Relaxed point defects in Mg2Hf5O12 (P1)

Each is one defect in a periodic cell, named by the atoms that it adds and removes. Nearby atoms may have rearranged, and its site needn't be the most stable one. Unless it was free, the lattice is the bulk crystal's, which may come from another functional.

One O vacancy (Hf30Mg12O71, charge -2), loosely relaxed in r2SCAN:
113
Lattice="-6.0324 -7.3179 5.8735 -6.0341 7.3207 -5.8791 2.8972 -3.6226 -11.7548" pbc="T T T"
Hf -4.033 1.326 -15.286
O -3.3 2.159 -13.627
O -0.79 0.198 -12.78
O -6.811 0.18 -12.707
Hf -5.151 -1.117 -12.446
O -2.86 -1.606 -12.251
O -3.887 4.528 -12.257
Mg -4.073 2.486 -11.765
Mg -9.166 -3.61 -11.737
Mg -3.134 -3.613 -11.735
O -4.235 0.46 -11.443
O -1.191 -4.195 -11.281
O -2.14 1.951 -11.295
Hf -2.104 -0.145 -11.112
O -0.288 -1.306 -10.76
Hf -5.896 -2.98 -10.105
Hf 0.114 -3.201 -9.993
O -3.934 -3.689 -9.827
O 2.059 -3.626 -9.845
O -4.922 2.453 -9.842
Hf -4.052 -5.868 -9.45
Hf -4.954 0.077 -9.541
O -5.965 -5.306 -9.267
O -2.917 -0.649 -9.312
O -6.904 0.771 -9.345
O -0.869 0.843 -9.272
O 0.093 -5.276 -9.242
O -5.298 -1.68 -8.482
O 0.781 -1.715 -8.471
O -6.22 4.37 -8.478
O -7.312 -3.269 -8.352
Mg -3.176 -2.508 -8.373
O -1.282 -3.296 -8.345
Mg -9.195 -2.506 -8.342
Mg -4.141 3.595 -8.327
Hf -7.325 -5.296 -7.68
O -3.319 -5.214 -7.71
Hf -8.301 0.755 -7.685
O -4.265 0.839 -7.724
Hf -2.296 0.762 -7.668
Hf -1.322 -5.337 -7.612
O -7.8 -1.042 -6.899
O -1.737 -1.034 -6.886
Hf -6.103 -2.338 -6.766
Hf -5.132 -8.414 -6.748
Hf -0.054 -2.327 -6.728
Hf -7.043 3.742 -6.731
O -3.006 -8.875 -6.44
O -3.881 -2.796 -6.427
O -6.998 1.725 -6.372
O -4.867 3.28 -6.387
O -6.021 -4.347 -6.328
O 0.01 -4.345 -6.329
Mg -4.092 -4.863 -5.879
Mg -5.074 1.212 -5.908
O -4.343 -6.942 -5.495
O -5.269 -0.88 -5.499
O -6.265 5.201 -5.465
O -2.156 -5.39 -5.437
O -9.166 0.694 -5.393
O -3.142 0.686 -5.393
Hf -2.1 -7.527 -5.216
Hf -9.101 -1.365 -5.192
Hf -3.075 -1.383 -5.222
Hf -4.021 4.709 -5.184
O -7.3 -2.526 -4.887
O -1.268 -2.542 -4.891
O -8.28 3.523 -4.893
Hf -0.836 -4.453 -4.139
Hf -6.871 -4.423 -4.129
Hf -7.876 1.655 -4.05
Hf -1.831 1.669 -4.116
O -4.91 -4.88 -3.957
O -5.908 1.164 -3.962
Hf -4.997 -7.165 -3.574
Hf -5.968 -1.073 -3.575
Hf 0.062 -1.082 -3.558
O -3.945 -1.88 -3.452
O -2.994 -7.962 -3.436
O -10 -1.864 -3.437
O -7.891 -0.425 -3.369
O -1.858 -0.414 -3.381
O -4.914 4.181 -3.435
O -6.196 -2.955 -2.603
O -7.165 3.108 -2.591
O -8.282 -4.513 -2.499
O -2.239 -4.539 -2.511
O -9.283 1.551 -2.494
O -3.234 1.561 -2.484
Mg -4.126 -3.726 -2.447
Mg -5.139 2.339 -2.446
O -4.272 -6.432 -1.845
Hf -3.256 -0.478 -1.76
O -5.254 -0.365 -1.838
O -11.335 -0.334 -1.837
Hf -9.321 -0.443 -1.718
O -8.768 -2.299 -1.052
O -2.737 -2.309 -1.041
Hf -7.069 -3.561 -0.867
O -7.01 -5.577 -0.462
O -4.847 -4.055 -0.503
O -1.96 0.497 -0.452
O -7.969 0.447 -0.448
Mg -5.066 -6.09 -0.009
O -5.269 -8.18 0.386
O -6.225 -2.116 0.379
O -10.131 -0.586 0.446
Hf -4.036 -2.639 0.687
O -8.275 -3.777 0.957
O -5.91 -6.128 1.909
O -4.901 -3.113 2.463
O -7.205 -4.174 3.246
Mg -5.132 -4.979 3.413

One O vacancy (Hf30Mg12O71, charge -4, atomic moments summing to 1.4 μB), loosely relaxed in r2SCAN:
113
Lattice="-6.0324 -7.3179 5.8735 -6.0341 7.3207 -5.8791 2.8972 -3.6226 -11.7548" pbc="T T T"
Hf -4.049 1.315 -15.288
O -3.312 2.14 -13.631
O -0.845 0.171 -12.815
Hf -5.185 -1.112 -12.444
O -2.823 -1.636 -12.237
O -3.892 4.525 -12.25
Mg -4.065 2.474 -11.773
Mg -3.122 -3.615 -11.74
O -4.146 0.44 -11.463
O -1.191 -4.188 -11.279
O -2.118 1.975 -11.314
Hf -2.107 -0.147 -11.115
O -0.289 -1.322 -10.746
Hf -5.97 -2.909 -10.192
Hf 0.11 -3.198 -9.978
O -4.905 2.455 -9.864
O -3.945 -3.687 -9.842
O 2.057 -3.618 -9.832
Hf -4.969 0.082 -9.57
Hf -4.067 -5.815 -9.463
O -5.992 -5.337 -9.258
O -2.912 -0.648 -9.305
O -0.87 0.857 -9.286
O 0.081 -5.278 -9.249
O -6.88 0.813 -9.148
O -5.237 -1.693 -8.474
O 0.784 -1.714 -8.46
O -6.207 4.36 -8.469
Mg -9.186 -2.458 -8.353
Mg -3.206 -2.525 -8.383
O -7.338 -3.273 -8.317
O -1.285 -3.29 -8.341
Mg -4.142 3.59 -8.322
Hf -7.333 -5.293 -7.671
O -3.335 -5.187 -7.709
Hf -8.342 0.769 -7.653
Hf -2.296 0.761 -7.685
O -4.251 0.882 -7.72
Hf -1.344 -5.365 -7.591
O -0.804 -7.196 -7.023
O -7.816 -1.047 -6.9
O -1.723 -1.022 -6.873
Hf -6.103 -2.342 -6.799
Hf -5.117 -8.383 -6.731
Hf -0.053 -2.339 -6.724
Hf -7.055 3.743 -6.731
O -3.029 -8.848 -6.368
O -3.854 -2.811 -6.405
O -4.879 3.277 -6.378
O 0.017 -4.361 -6.343
O -6.003 -4.343 -6.339
O -7.015 1.736 -6.315
Mg -3.141 -10.907 -5.85
Mg -4.074 -4.896 -5.867
Mg -5.069 1.211 -5.908
O -4.52 -6.863 -5.531
O -5.269 -0.881 -5.516
O -6.288 5.206 -5.468
O -2.096 -5.474 -5.427
O -9.179 0.688 -5.418
O -3.14 0.684 -5.378
Hf -9.097 -1.366 -5.184
Hf -3.062 -1.39 -5.223
Hf -4.023 4.707 -5.18
Hf -1.803 -7.699 -5.149
O -1.268 -2.568 -4.887
O -7.297 -2.529 -4.893
O -8.311 3.53 -4.9
Hf -0.836 -4.509 -4.14
Hf -6.854 -4.418 -4.139
Hf -7.861 1.653 -4.068
Hf -1.823 1.681 -4.106
O -4.893 -4.838 -3.951
O -5.885 1.148 -3.95
Hf -4.981 -7.162 -3.602
Hf -5.961 -1.063 -3.586
O -3.94 -1.877 -3.459
Hf 0.07 -1.091 -3.542
O -4.937 4.168 -3.455
O -3.02 -7.902 -3.436
O -10.002 -1.861 -3.433
O -7.887 -0.431 -3.405
O -1.847 -0.419 -3.379
O -6.201 -2.941 -2.603
O -9.296 1.522 -2.574
O -7.162 3.091 -2.63
O -8.276 -4.505 -2.51
O -2.255 -4.517 -2.479
O -3.231 1.558 -2.499
Mg -4.129 -3.709 -2.439
Mg -5.131 2.354 -2.425
O -4.319 -6.403 -1.845
Hf -3.246 -0.462 -1.762
O -5.239 -0.379 -1.843
O -11.353 -0.323 -1.828
Hf -9.321 -0.401 -1.693
O -8.793 -2.308 -1.063
O -2.74 -2.295 -1.046
Hf -7.083 -3.551 -0.874
O -7.02 -5.567 -0.463
O -4.858 -4.043 -0.504
O -7.896 0.409 -0.507
O -1.962 0.501 -0.452
Mg -5.083 -6.085 -0.004
O -5.278 -8.182 0.397
O -6.242 -2.099 0.352
O -10.149 -0.605 0.443
Hf -4.048 -2.625 0.686
O -8.272 -3.77 0.957
O -5.907 -6.108 1.918
O -4.952 -3.081 2.425
O -7.205 -4.164 3.255
Mg -5.109 -4.93 3.463

One O vacancy (Hf30Mg12O71, charge -3, atomic moments summing to 0.7 μB), loosely relaxed in r2SCAN:
113
Lattice="-6.0324 -7.3179 5.8735 -6.0341 7.3207 -5.8791 2.8972 -3.6226 -11.7548" pbc="T T T"
Hf -4.044 1.314 -15.285
O -3.311 2.13 -13.621
O -0.805 0.19 -12.784
O -6.761 0.176 -12.727
Hf -5.144 -1.147 -12.472
O -2.849 -1.616 -12.252
O -3.887 4.528 -12.262
Mg -4.074 2.475 -11.76
Mg -3.12 -3.626 -11.729
Mg 2.886 -3.622 -11.735
O -4.235 0.44 -11.428
O -1.191 -4.199 -11.268
O -2.143 1.95 -11.293
Hf -2.108 -0.15 -11.111
O -0.298 -1.317 -10.757
Hf -5.954 -2.915 -10.185
Hf 0.107 -3.203 -9.975
O -3.946 -3.685 -9.837
O 2.055 -3.622 -9.837
O -4.906 2.475 -9.844
Hf -4.96 0.065 -9.533
Hf -4.065 -5.831 -9.449
O -5.985 -5.331 -9.266
O -2.913 -0.66 -9.308
O -6.877 0.808 -9.285
O -0.87 0.842 -9.275
O 0.088 -5.282 -9.234
O -5.253 -1.7 -8.468
O 0.775 -1.709 -8.467
O -6.218 4.371 -8.469
Mg -3.197 -2.534 -8.372
O -7.333 -3.278 -8.32
O -1.281 -3.301 -8.332
Mg -9.189 -2.481 -8.349
Mg -4.135 3.607 -8.321
Hf -7.33 -5.298 -7.685
O -3.331 -5.194 -7.709
Hf -8.314 0.757 -7.686
O -4.259 0.839 -7.715
Hf -2.294 0.755 -7.676
Hf -1.334 -5.355 -7.579
O -7.794 -1.038 -6.895
O -1.737 -1.033 -6.878
Hf -6.101 -2.355 -6.784
Hf -5.136 -8.408 -6.743
Hf -0.054 -2.331 -6.726
Hf -7.048 3.738 -6.73
O -3.015 -8.896 -6.426
O -3.868 -2.817 -6.402
O -4.874 3.274 -6.381
O -6.015 -4.362 -6.326
O 0.014 -4.344 -6.321
O -7.004 1.724 -6.347
Mg -4.078 -4.888 -5.868
Mg -5.072 1.206 -5.904
O -4.376 -6.94 -5.507
O -5.267 -0.891 -5.502
O -6.277 5.2 -5.465
O -2.129 -5.425 -5.428
O -9.174 0.688 -5.407
O -3.143 0.683 -5.384
Hf -1.988 -7.643 -5.213
Hf -9.096 -1.366 -5.193
Hf -3.073 -1.391 -5.22
Hf -4.021 4.711 -5.182
O -7.301 -2.537 -4.89
O -1.263 -2.544 -4.884
O -8.296 3.522 -4.897
Hf -0.829 -4.469 -4.137
Hf -6.869 -4.429 -4.134
Hf -7.864 1.646 -4.071
Hf -1.834 1.673 -4.112
O -4.906 -4.878 -3.956
O -5.892 1.146 -3.96
Hf -4.983 -7.16 -3.586
Hf -5.965 -1.076 -3.578
Hf 0.063 -1.086 -3.557
O -3.011 -7.927 -3.417
O -10.002 -1.859 -3.44
O -3.941 -1.889 -3.45
O -7.888 -0.432 -3.392
O -1.856 -0.416 -3.377
O -4.923 4.17 -3.443
O -6.198 -2.959 -2.602
O -7.155 3.088 -2.626
O -8.281 -4.515 -2.5
O -2.243 -4.53 -2.495
O -9.287 1.544 -2.539
O -3.238 1.558 -2.489
Mg -4.13 -3.733 -2.438
Mg -5.137 2.338 -2.447
O -4.286 -6.407 -1.845
Hf -3.25 -0.481 -1.761
O -5.244 -0.378 -1.838
O -11.345 -0.331 -1.84
Hf -9.319 -0.423 -1.707
O -8.786 -2.311 -1.062
O -2.74 -2.307 -1.033
Hf -7.076 -3.562 -0.865
O -7.015 -5.578 -0.463
O -4.854 -4.053 -0.495
O -7.903 0.396 -0.5
O -1.967 0.494 -0.453
Mg -5.072 -6.091 -0.009
O -5.271 -8.179 0.385
O -6.228 -2.12 0.379
O -10.148 -0.593 0.437
Hf -4.043 -2.639 0.701
O -8.278 -3.779 0.953
O -5.915 -6.124 1.906
O -4.915 -3.11 2.474
O -7.21 -4.173 3.25
Mg -5.134 -4.982 3.416

One O vacancy (Hf30Mg12O71, charge -1, atomic moments summing to 0.7 μB), relaxed in r2SCAN:
113
Lattice="-6.0324 -7.3179 5.8735 -6.0341 7.3207 -5.8791 2.8972 -3.6226 -11.7548" pbc="T T T"
Mg -3.137 3.699 -17.621
Hf -4.03 1.355 -15.303
O -3.306 2.141 -13.614
O -0.79 0.186 -12.784
O -6.807 0.159 -12.703
Hf -5.111 -1.113 -12.519
O -2.895 -1.598 -12.254
O -3.89 4.517 -12.26
Mg -4.083 2.473 -11.761
Mg -3.134 -3.627 -11.74
O -4.259 0.427 -11.42
O -1.192 -4.192 -11.283
O -2.147 1.933 -11.293
Hf -2.094 -0.149 -11.099
O -0.298 -1.314 -10.765
Hf -5.895 -3.066 -10.072
Hf 0.112 -3.207 -9.99
O -3.941 -3.682 -9.826
O 2.061 -3.653 -9.84
O -4.925 2.435 -9.836
Hf -4.968 0.106 -9.511
Hf -4.045 -5.899 -9.446
O -5.957 -5.278 -9.281
O -2.948 -0.655 -9.32
O -6.911 0.775 -9.331
O -0.881 0.826 -9.27
O 0.089 -5.282 -9.245
O -5.299 -1.7 -8.507
O 0.781 -1.725 -8.477
O -6.215 4.363 -8.483
O -7.316 -3.282 -8.356
Mg -3.167 -2.508 -8.358
O -1.282 -3.308 -8.346
Mg -9.198 -2.509 -8.342
Mg -4.143 3.587 -8.33
Hf -7.335 -5.306 -7.673
O -3.318 -5.22 -7.712
Hf -8.311 0.754 -7.669
O -4.281 0.844 -7.724
Hf -2.297 0.759 -7.654
Hf -1.32 -5.345 -7.618
O -7.797 -1.048 -6.901
O -1.748 -1.048 -6.9
Hf -6.1 -2.339 -6.759
Hf -5.127 -8.421 -6.744
Hf -0.054 -2.336 -6.73
Hf -7.047 3.744 -6.735
O -2.965 -8.89 -6.413
O -3.89 -2.8 -6.423
O -7.003 1.727 -6.355
O -4.858 3.276 -6.386
O -6.028 -4.35 -6.33
O 0.002 -4.355 -6.323
Mg -4.099 -4.864 -5.882
Mg -5.074 1.214 -5.898
O -4.328 -6.955 -5.491
O -5.271 -0.88 -5.498
O -6.251 5.204 -5.48
O -2.164 -5.398 -5.428
O -9.165 0.686 -5.4
O -3.137 0.68 -5.407
Hf -2.108 -7.504 -5.206
Hf -9.101 -1.378 -5.199
Hf -3.076 -1.389 -5.219
Hf -4.025 4.708 -5.194
O -7.3 -2.534 -4.891
O -1.269 -2.545 -4.892
O -8.272 3.531 -4.891
Hf -0.841 -4.45 -4.134
Hf -6.878 -4.428 -4.124
Hf -7.865 1.653 -4.079
Hf -1.827 1.66 -4.118
O -4.921 -4.893 -3.956
O -5.904 1.17 -3.96
Hf -4.998 -7.168 -3.567
Hf -5.966 -1.079 -3.572
Hf 0.061 -1.086 -3.565
O -2.995 -7.963 -3.428
O -9.991 -1.869 -3.437
O -3.947 -1.882 -3.448
O -7.888 -0.423 -3.373
O -1.858 -0.418 -3.386
O -4.908 4.198 -3.436
O -6.201 -2.96 -2.604
O -7.161 3.118 -2.598
O -8.284 -4.52 -2.492
O -2.241 -4.541 -2.504
O -9.261 1.557 -2.479
O -3.229 1.558 -2.485
Mg -5.122 2.347 -2.451
Mg -4.13 -3.734 -2.449
O -4.28 -6.434 -1.841
Hf -3.257 -0.479 -1.761
O -5.257 -0.362 -1.837
O -11.317 -0.34 -1.846
Hf -9.314 -0.461 -1.743
O -8.758 -2.29 -1.042
O -2.733 -2.307 -1.037
Hf -7.06 -3.566 -0.861
O -7.011 -5.583 -0.456
O -4.852 -4.054 -0.502
O -1.951 0.496 -0.453
O -7.993 0.478 -0.429
Mg -5.068 -6.095 -0.005
O -5.27 -8.188 0.383
O -6.227 -2.113 0.385
O -10.135 -0.565 0.443
Hf -4.033 -2.639 0.685
O -8.27 -3.774 0.971
O -5.906 -6.134 1.912
O -4.899 -3.121 2.462
O -7.191 -4.186 3.257
Mg -5.122 -4.985 3.418

One O vacancy (Hf30Mg12O71, charge +2), loosely relaxed in r2SCAN:
113
Lattice="-6.0324 -7.3179 5.8735 -6.0341 7.3207 -5.8791 2.8972 -3.6226 -11.7548" pbc="T T T"
Hf -3.97 1.413 -15.325
O -3.178 2.266 -13.668
O -0.786 0.177 -12.782
O -6.795 0.164 -12.663
Hf -5.072 -1.082 -12.619
O -2.93 -1.587 -12.255
O -3.877 4.54 -12.287
Mg -4.043 2.524 -11.83
Mg -3.113 -3.613 -11.726
O -4.243 0.47 -11.505
O -1.185 -4.189 -11.263
O -2.16 1.905 -11.263
Hf -2.104 -0.16 -11.072
O -0.297 -1.318 -10.778
O -6.074 -1.261 -10.512
Hf -5.907 -3.277 -10.163
Hf 0.155 -3.211 -10.003
O 2.118 -3.652 -9.862
O -4.927 2.46 -9.854
O -3.983 -3.543 -9.787
Hf -4.981 0.408 -9.605
Hf -4.001 -5.973 -9.398
O -3.147 -0.689 -9.37
O -5.93 -5.276 -9.297
O -6.937 0.87 -9.308
O 0.138 -5.277 -9.236
O -0.938 0.752 -9.247
O 0.8 -1.736 -8.496
O -6.235 4.38 -8.51
O -1.221 -3.327 -8.362
O -7.04 -3.092 -8.389
Mg -3.003 -2.501 -8.362
Mg -9.157 -2.504 -8.346
Mg -4.141 3.645 -8.339
Hf -7.255 -5.354 -7.673
O -3.291 -5.171 -7.722
O -4.378 0.74 -7.725
Hf -1.28 -5.35 -7.63
Hf -8.34 0.784 -7.642
Hf -2.339 0.759 -7.606
O -1.795 -1.088 -6.975
O -7.78 -1.03 -6.884
Hf -5.117 -8.442 -6.725
Hf -0.044 -2.334 -6.749
Hf -7.076 3.759 -6.746
O -4.045 -2.667 -6.617
Hf -6.186 -2.37 -6.588
O -4.859 3.242 -6.431
O -2.884 -8.906 -6.345
O -6.047 -4.381 -6.298
O 0.012 -4.346 -6.313
O -7.03 1.748 -6.327
Mg -4.126 -4.89 -5.894
Mg -5.116 1.209 -5.89
Mg -6.032 7.304 -5.903
O -4.278 -6.971 -5.481
O -5.319 -0.865 -5.456
O -6.226 5.201 -5.509
O -2.2 -5.365 -5.419
O -9.187 0.711 -5.419
O -3.15 0.667 -5.45
Hf -3.134 -1.382 -5.254
Hf -2.133 -7.434 -5.171
Hf -9.139 -1.346 -5.208
Hf -4.038 4.633 -5.242
O -7.327 -2.58 -4.905
O -1.345 -2.536 -4.944
O -8.261 3.56 -4.894
Hf -6.925 -4.477 -4.073
Hf -0.903 -4.378 -4.128
Hf -1.839 1.644 -4.12
Hf -7.861 1.675 -4.125
O -4.968 -4.932 -3.945
O -5.912 1.19 -3.939
Hf 0.044 -1.055 -3.573
Hf -5.012 -7.173 -3.549
O -3.97 -1.905 -3.474
Hf -5.972 -1.064 -3.522
O -4.884 4.185 -3.452
O -2.969 -7.952 -3.406
O -9.999 -1.859 -3.445
O -7.906 -0.426 -3.426
O -1.887 -0.423 -3.415
O -6.246 -2.961 -2.599
O -7.155 3.17 -2.594
O -8.329 -4.555 -2.478
O -2.275 -4.512 -2.49
Mg -4.171 -3.737 -2.45
O -9.225 1.581 -2.477
O -3.209 1.566 -2.473
Mg -5.101 2.348 -2.454
O -11.291 -0.307 -1.875
O -4.306 -6.431 -1.836
Hf -9.294 -0.477 -1.803
Hf -3.244 -0.48 -1.767
O -5.244 -0.352 -1.819
O -8.762 -2.3 -1.056
O -2.739 -2.294 -1.033
Hf -7.055 -3.561 -0.833
O -7.03 -5.592 -0.457
O -4.884 -4.025 -0.49
O -7.988 0.497 -0.458
O -1.928 0.486 -0.46
Mg -5.089 -6.079 -0.005
O -5.286 -8.191 0.38
O -6.262 -2.085 0.438
O -10.131 -0.6 0.405
Hf -4.016 -2.63 0.696
O -8.282 -3.793 0.983
O -5.922 -6.136 1.912
O -4.873 -3.124 2.485
O -7.16 -4.2 3.282
Mg -5.105 -5.017 3.437

One O vacancy (Hf30Mg12O71), loosely relaxed in r2SCAN:
113
Lattice="-6.0324 -7.3179 5.8735 -6.0341 7.3207 -5.8791 2.8972 -3.6226 -11.7548" pbc="T T T"
Hf -4.031 1.387 -15.331
O -3.328 2.124 -13.603
O -6.787 0.211 -12.763
O -0.792 0.185 -12.787
Hf -5.073 -1.08 -12.575
O -2.972 -1.518 -12.254
O -3.891 4.52 -12.269
Mg -4.105 2.486 -11.776
O -7.231 -4.164 -11.296
O -1.196 -4.167 -11.303
O -2.197 1.91 -11.286
Hf -2.1 -0.132 -11.056
O -6.292 -1.28 -10.754
O -0.295 -1.306 -10.772
Hf -5.909 -3.195 -10.002
Hf 0.112 -3.191 -10.002
O -4.924 2.357 -9.882
O -3.958 -3.672 -9.84
O 2.064 -3.67 -9.838
Hf -4.995 0.135 -9.475
Hf -4.026 -5.938 -9.449
O -5.948 -5.265 -9.27
O 0.079 -5.265 -9.278
O -2.993 -0.629 -9.312
O -6.932 0.822 -9.294
O -0.892 0.817 -9.275
O -5.226 -1.746 -8.477
O 0.792 -1.723 -8.486
O -6.184 4.33 -8.504
O -7.319 -3.285 -8.371
O -1.285 -3.286 -8.369
Mg -9.208 -2.498 -8.344
Mg -3.179 -2.504 -8.322
Mg -4.149 3.564 -8.349
Hf -7.358 -5.322 -7.659
O -3.324 -5.202 -7.726
Hf -8.318 0.769 -7.656
O -4.292 0.895 -7.728
Hf -1.321 -5.321 -7.647
Hf -2.303 0.769 -7.64
O -1.776 -1.058 -6.914
O -7.788 -1.047 -6.915
Hf -5.124 -8.411 -6.738
Hf -6.092 -2.33 -6.738
Hf -0.063 -2.318 -6.742
Hf -7.053 3.755 -6.749
O -2.904 -8.891 -6.387
O -3.894 -2.819 -6.371
O -4.85 3.279 -6.391
O -6.058 -4.351 -6.327
O -0.014 -4.332 -6.33
O -7.008 1.743 -6.346
Mg -4.11 -4.858 -5.885
Mg -5.073 1.227 -5.891
O -4.298 -6.95 -5.501
O -5.271 -0.868 -5.495
O -6.235 5.219 -5.503
O -2.172 -5.393 -5.426
O -9.161 0.688 -5.416
O -3.13 0.681 -5.417
Hf -2.087 -7.463 -5.209
Hf -9.101 -1.382 -5.21
Hf -3.071 -1.391 -5.2
Hf -4.033 4.702 -5.214
O -7.306 -2.531 -4.891
O -1.267 -2.531 -4.886
O -8.26 3.556 -4.895
Hf -6.894 -4.421 -4.122
Hf -0.849 -4.441 -4.139
Hf -7.866 1.666 -4.107
Hf -1.82 1.654 -4.121
O -4.94 -4.898 -3.96
O -5.907 1.194 -3.968
Hf -4.995 -7.161 -3.575
Hf -5.964 -1.064 -3.567
Hf 0.072 -1.085 -3.571
O -2.982 -7.964 -3.449
O -9.979 -1.88 -3.448
O -3.952 -1.862 -3.428
O -7.887 -0.408 -3.382
O -1.851 -0.415 -3.384
O -4.911 4.218 -3.444
O -6.205 -2.952 -2.61
O -7.173 3.141 -2.602
O -8.285 -4.515 -2.493
O -2.252 -4.515 -2.499
Mg -4.143 -3.731 -2.458
O -9.259 1.573 -2.487
O -3.222 1.571 -2.488
Mg -5.112 2.367 -2.463
O -4.285 -6.433 -1.85
Hf -9.288 -0.452 -1.762
Hf -3.259 -0.46 -1.762
O -11.292 -0.356 -1.849
O -5.263 -0.316 -1.843
O -8.747 -2.271 -1.029
O -2.72 -2.281 -1.031
Hf -7.054 -3.558 -0.862
O -7.01 -5.576 -0.456
O -4.85 -4.043 -0.51
O -1.933 0.511 -0.459
O -7.973 0.514 -0.441
Mg -5.066 -6.089 -0.009
Mg -12.064 0.002 -0.009
Mg -6.038 -0.008 0.001
O -5.272 -8.182 0.376
O -6.227 -2.103 0.382
Hf -4.029 -2.62 0.671
O -8.263 -3.765 0.985
O -5.899 -6.138 1.912
O -4.905 -3.11 2.444
O -7.165 -4.195 3.267
Mg -5.11 -4.977 3.416
